Relaxed point defects in NaFeMo2O8 (C2/c)

Each is one defect in a periodic cell, named by the atoms that it adds and removes. Nearby atoms may have rearranged, and its site needn't be the most stable one. Unless it was free, the lattice is the bulk crystal's, which may come from another functional.

One O vacancy (Fe8Mo16Na8O63), relaxed in r2SCAN+U:
95
Lattice="0 10.531 0 -9.8938 -15.7965 0.0862 -0.1256 0 13.6151" pbc="T T T"
Fe -0.129 10.274 0.014
O -3.957 -6.224 0.503
O -3.953 -0.971 0.52
O -8.879 -8.913 0.553
O -6.579 -1.942 0.973
O -1.533 5.812 1.145
O -6.471 -7.392 1.209
O -1.515 0.47 1.25
Mo -3.241 -5.046 1.585
O -4.217 -3.53 1.567
O -4.18 1.714 1.632
Mo -8.127 -7.838 1.737
Mo -3.234 0.185 1.65
O -9.128 -11.389 1.776
O -9.149 -6.398 1.847
Mo -7.707 -1.751 2.29
O -8.204 -3.27 2.9
O -8.087 -8.75 3.236
O -3.375 -0.495 3.228
O -3.296 4.821 3.176
Na -0.033 0.428 3.321
Na -0.365 5.772 3.342
Na -4.923 -7.434 3.423
Na -4.369 -2.531 3.644
O -6.789 -0.782 3.595
O -1.692 2.17 3.648
O -6.713 -5.887 3.737
O -1.874 7.467 3.728
O -5.733 -3.593 5.14
Mo -6.814 -10.231 5.163
O -5.788 -8.801 5.187
O -0.734 -0.868 5.184
Mo -1.777 2.881 5.212
O -0.792 4.4 5.217
Mo -6.712 -5.075 5.26
Mo -1.753 -2.342 5.301
O -3.485 3.202 5.662
O -8.41 -9.873 5.782
O -8.39 -4.63 5.75
O -3.411 -1.958 5.802
O -6.111 -0.804 6.262
O -1.056 1.733 6.328
O -5.97 -6.202 6.408
O -1.014 6.98 6.354
Fe -9.904 -5.201 6.903
Fe -4.996 -2.587 6.886
Fe -4.955 2.692 6.907
Fe -0.063 5.304 6.874
O -4.011 1.002 7.295
O -8.89 -12.128 7.361
O -8.884 -6.872 7.402
O -3.887 -4.33 7.358
O -1.56 -0.547 7.878
O -6.489 -8.378 8.032
O -6.528 -3.129 8.049
O -1.499 4.729 8.037
Mo -3.233 -0.129 8.429
O -9.158 -9.534 8.52
Mo -8.175 -8.024 8.532
O -9.211 -4.264 8.516
Mo -8.206 -2.767 8.504
O -4.194 3.583 8.499
Mo -3.204 5.097 8.507
O -4.241 -1.574 8.572
O -3.287 -4.656 10.049
O -3.194 0.666 9.958
O -8.256 -12.553 10.057
O -8.251 -7.287 10.087
Na -5.1 -3.03 10.177
Na -0.127 10.171 10.213
Na -9.959 -10.932 10.266
Na -4.978 2.257 10.291
O -1.732 -2.127 10.388
O -6.774 -9.911 10.489
O -6.805 -4.699 10.522
O -1.752 3.239 10.545
Mo -1.947 7.583 11.888
Mo -6.843 -10.702 12.015
O -5.843 -1.664 11.965
O -0.907 0.929 12.013
O -0.96 6.062 11.957
O -5.863 -6.948 12.069
Mo -6.847 -5.431 12.08
Mo -1.843 2.43 12.063
O -3.673 -3.214 12.354
O -8.534 -11.057 12.498
O -3.561 2.091 12.511
O -8.517 -5.73 12.618
O -1.289 8.626 13.109
O -6.126 -4.26 13.189
O -6.114 0.944 13.173
O -1.073 3.507 13.261
Fe -5.065 -2.612 13.539
Fe -0.165 5.244 13.543
Fe -5.094 -7.913 13.628
